Relaxed surfaces of Ni6P2Ge (P-62m)

Miller indices refer to the conventional cell with roughly a = 5.9 Å, c = 3.4 Å. A slab's termination, or an adsorbate's site, needn't be the most stable one. Unless it was free, the lattice is the bulk crystal's, which may come from another functional.

A (11-21) slab (5 Ge, 30 Ni and 10 P atoms), relaxed in r2SCAN with the first 15 atoms held:
45
Lattice="6.7938 0 0 -0.892 6.7349 0 0 0 23.9664" pbc="T T F"
Ni 3.544 0.899 10.11
Ni 0.426 3.632 10.11
P 5.902 1.566 10.319
P 0.778 6.056 10.319
Ge 4.175 4.764 11.428
Ni 2.642 3.015 11.528
Ni 0.982 1.121 11.847
Ni 5.204 0.297 11.934
Ni -0.389 5.198 11.934
Ni 5.214 2.805 12.329
Ni 2.096 5.537 12.329
P 3.34 1.227 12.538
P 0.778 3.472 12.538
Ge 5.845 6.67 13.648
Ni 4.312 4.921 13.747
Ge 0.765 0.873 6.886
Ni 5.202 5.937 7.194
Ni 2.94 1.298 7.546
Ni 0.901 3.085 7.546
Ni 3.591 4.098 7.585
P 5.81 4.004 7.885
P 3.206 6.285 7.885
Ni 5.505 1.492 8.098
Ni 0.757 5.654 8.098
Ge 2.508 2.862 9.169
Ni 0.977 1.115 9.321
Ni 4.759 3.303 9.718
Ni 2.649 5.152 9.718
Ni 5.239 5.979 9.708
Ni 2.635 3.007 14.096
Ni 2.158 0.422 14.168
Ni 0.135 2.194 14.168
Ni 4.682 0.741 14.469
Ni 0.12 4.739 14.469
P 4.987 3.138 14.753
P 2.456 5.356 14.753
Ni 0.071 0.081 16.011
Ge 1.59 1.815 16.154
Ni 3.813 2.284 16.326
Ni 1.764 4.08 16.326
Ni 4.313 4.922 16.276
Ni 6.258 2.802 16.532
Ni 1.956 6.571 16.532
P 4.911 0.508 16.85
P -0.142 4.936 16.85

A (20-21) slab (12 Ge, 72 Ni and 24 P atoms), relaxed in r2SCAN:
108
Lattice="5.9 0 0 0 16.91 0 0 0 26.193" pbc="T T F"
Ni 1.402 16.537 7.325
P 2.934 3.894 7.713
P 0.001 12.147 7.709
Ge 5.613 1.219 7.756
Ge 2.889 9.633 7.82
P 3.027 15.264 7.783
Ni 1.001 14.127 7.874
Ni 4.988 3.447 7.966
Ni 3.95 5.859 7.975
Ni 2.051 11.758 7.998
Ni 5.082 15.894 8.038
P 5.86 7.221 8.177
Ni 2.102 7.554 8.175
Ni 0.514 9.416 8.33
Ni 3.327 0.57 8.516
Ni 4.388 13.584 8.504
Ni 1.439 5.243 8.583
Ni 1.527 2.564 8.767
Ni 4.492 11.009 8.896
Ni 4.207 8.451 9.483
Ni 0.972 0.08 9.714
P 0.079 14.842 9.727
P 2.974 6.454 9.823
Ni 2.31 14.746 9.871
Ni 5.043 1.838 10.043
Ge 0.038 3.981 9.967
Ni 5.197 6.185 10.018
Ge 2.97 12.462 9.977
Ni 3.473 3.917 10.143
Ni 2.215 10.252 10.125
Ni 0.555 12.335 10.121
P 2.855 1.673 10.295
P 5.895 10.058 10.335
Ni 4.443 16.313 10.533
Ni 1.312 7.935 10.571
Ni 4.601 13.782 11.096
Ni 1.61 5.342 11.159
P 0.006 0.681 11.699
Ni 1.158 2.741 11.685
Ni 4.199 11.228 11.669
P 2.98 9.098 11.755
Ni 2.164 0.434 11.94
Ni 5.11 8.884 11.982
Ni 5.143 4.506 12.147
Ge 0.019 6.708 12.137
Ni 3.544 6.696 12.102
Ni 2.209 12.962 12.148
Ni 0.627 15.148 12.05
Ge 2.997 15.171 12.05
Ni 4.082 2.201 12.369
P 2.994 4.318 12.429
Ni 1.19 10.637 12.449
P 0.064 12.78 12.425
Ni 1.657 8.045 13.116
Ni 4.607 16.512 13.077
Ni 4.14 13.92 13.744
P 0.044 3.328 13.764
Ni 1.132 5.445 13.824
P 3.014 11.777 13.768
Ni 2.192 3.141 14.046
Ni 5.159 11.594 14.045
Ge 2.969 0.939 14.056
Ni 0.594 0.951 14.091
Ge 0.047 9.386 14.143
Ni 3.577 9.409 14.143
Ni 2.16 15.672 14.211
Ni 5.114 7.213 14.253
P 0.03 15.459 14.438
Ni 4.108 4.906 14.508
P 2.956 6.966 14.494
Ni 1.249 13.328 14.524
Ni 4.56 2.304 15.034
Ni 1.651 10.774 15.097
Ni 4.262 16.621 15.622
Ni 1.493 8.244 15.66
P 5.805 5.974 15.898
P 2.945 14.499 15.858
Ni 0.523 3.729 16.05
Ni 3.505 12.222 16.072
Ni 5.165 14.304 16.068
Ni 2.247 1.462 16.175
Ge 2.988 3.666 16.225
Ni 2.093 5.809 16.15
Ge 0.02 12.094 16.216
Ni 5.26 9.81 16.322
P 0.024 1.193 16.37
Ni 3.922 7.567 16.479
P 3.029 9.715 16.466
Ni 1.257 16.106 16.71
Ni 1.542 13.548 17.297
Ni 4.477 5.083 17.425
Ni 4.389 2.404 17.61
Ni 0.377 7.076 17.677
Ni 1.438 10.973 17.689
Ni 3.464 15.141 17.863
Ni 5.052 0.093 18.018
P 2.91 0.426 18.016
Ni 1 1.788 18.218
Ni 2.038 4.199 18.227
Ni 2.132 8.662 18.155
Ni 5.001 12.799 18.195
Ni 3.951 10.43 18.319
Ge 2.663 6.428 18.437
P 0.077 9.293 18.41
Ge 5.839 14.924 18.373
P 5.884 3.753 18.48
P 2.951 12.41 18.484
Ni 4.352 8.019 18.868

A (10-11) slab (8 Ge, 48 Ni and 16 P atoms), relaxed in r2SCAN:
72
Lattice="5.9 0 0 0 12.2397 0 0 0 25.2287" pbc="T T F"
Ni 1.668 0.284 7.485
Ni 1.269 3.018 7.641
Ni 4.166 9.174 7.648
Ge 5.629 1.337 7.729
P 0.148 4.906 8.027
P 2.992 10.959 8.001
Ge 3.104 7.221 8.058
Ni 5.1 11.412 8.14
Ni 2.214 5.215 8.203
Ni 3.51 1.219 8.519
Ni 0.576 7.106 8.558
P 0.046 9.466 8.764
P 2.991 3.355 8.917
Ni 2.126 9.138 9.03
Ni 5.118 3.172 9.084
Ni 4.4 5.552 9.371
Ni 1.192 11.403 9.604
Ni 1.48 1.719 9.745
Ni 4.565 8.054 9.836
Ni 3.95 10.645 10.161
Ni 1.305 4.334 10.254
Ni 5.087 0.626 10.379
Ni 2.252 6.69 10.427
P 2.888 0.392 10.677
P 0.046 6.578 10.719
Ni 3.454 2.763 11.141
Ge 5.872 2.652 11.223
Ge 2.898 8.799 11.234
Ni 0.566 8.786 11.302
P 5.85 11.203 11.551
P 2.96 5.063 11.68
Ni 5.111 4.852 11.775
Ni 2.078 10.932 11.881
Ni 4.207 7.187 12.421
Ni 0.825 0.822 12.503
Ni 4.512 9.871 12.558
Ni 3.775 0.473 12.725
Ni 1.562 3.664 12.67
Ni 1.257 6.348 12.808
Ni 5.028 2.603 13.348
P 0.01 8.472 13.549
Ni 2.161 8.683 13.453
P 2.9 2.332 13.677
Ni 3.516 4.749 13.927
Ge 5.848 4.736 13.995
Ge 2.922 10.883 14.006
Ni 0.504 10.772 14.088
P 2.996 6.957 14.51
P 5.838 0.904 14.551
Ni 5.202 6.845 14.802
Ni 2.137 0.669 14.85
Ni 4.255 9.201 14.975
Ni 1 2.89 15.068
Ni 1.615 5.481 15.393
Ni 4.43 11.816 15.484
Ni 4.142 2.132 15.625
Ni 1.45 7.983 15.857
Ni 2.168 10.363 16.145
Ni 5.076 4.397 16.198
P 0.04 10.18 16.312
P 2.996 4.069 16.465
Ni 0.56 0.076 16.71
Ni 3.526 6.429 16.671
Ni 5.164 8.32 17.026
Ni 2.15 2.123 17.089
P 0.042 2.576 17.228
Ge 0.154 6.314 17.171
P 3.098 8.629 17.202
Ge 2.679 12.198 17.5
Ni 1.216 4.361 17.58
Ni 4.219 10.517 17.588
Ni 4.618 1.011 17.744

A (21-31) slab (7 Ge, 42 Ni and 14 P atoms), relaxed in r2SCAN with the first 22 atoms held:
63
Lattice="6.7938 0 0 0.7779 8.921 0 0 0 25.5033" pbc="T T F"
P 3.34 2.845 10.695
Ni 0.503 0.017 10.797
Ni 4.312 6.723 10.947
Ni 2.988 0.444 11.095
Ni 2.652 4.968 11.727
Ni 6.884 6.718 11.775
P 2.448 7.417 11.812
Ni 6.874 4.192 12.016
Ge 6.737 1.869 12.091
P 5.01 5.242 12.37
Ni 2.173 2.415 12.472
Ni 5.204 0.2 12.622
Ni 4.658 2.842 12.771
Ni 4.322 7.366 13.402
Ni 0.982 0.195 13.451
P 3.34 0.894 13.487
Ni 1.75 6.589 13.692
Ge 1.613 4.267 13.766
P 6.68 7.64 14.046
Ni 3.843 4.813 14.148
Ni 6.874 2.597 14.298
Ni 6.327 5.24 14.446
Ge 2.198 3.462 7.023
Ni 2.308 5.724 7.255
P 0.807 7.175 7.446
Ni 0.854 1.8 7.648
Ni 4.401 3.895 7.566
P 5.596 2.236 8.105
Ni 6.933 4.088 8.258
Ni 6.154 0.049 8.459
Ge 4.236 5.978 8.474
Ni 3.272 1.887 8.607
Ni 4.291 8.253 8.727
P 1.654 0.356 8.975
Ni 6.37 6.53 9.103
Ni 2.616 4.356 9.294
Ni 2.117 6.978 9.434
Ni 1.119 2.469 10.129
P 0.743 5.011 10.139
Ni 5.072 4.38 10.185
Ni 5.234 1.808 10.259
Ge 5.823 8.39 10.422
Ni 2.794 2.593 14.998
Ni 5.223 0.868 15.158
P 5.052 3.314 15.227
Ni 2.75 0.1 15.4
Ge 3.233 6.703 15.481
P 0.828 1.209 15.761
Ni 5.468 7.217 15.797
Ni 1.745 4.958 15.901
Ni 1.216 7.9 15.863
Ni 4.339 4.999 16.698
Ni 6.923 3.302 16.808
P 6.51 5.51 16.935
Ni 4.388 2.543 17.08
Ge 4.243 0.267 17.406
Ni 6.499 0.817 17.542
Ni 2.147 1.535 17.461
P 2.552 3.708 17.557
Ni 3.478 7.507 17.609
Ni 6.425 7.384 17.996
Ni 1.621 5.773 18.078
P 1.601 8.063 18.41
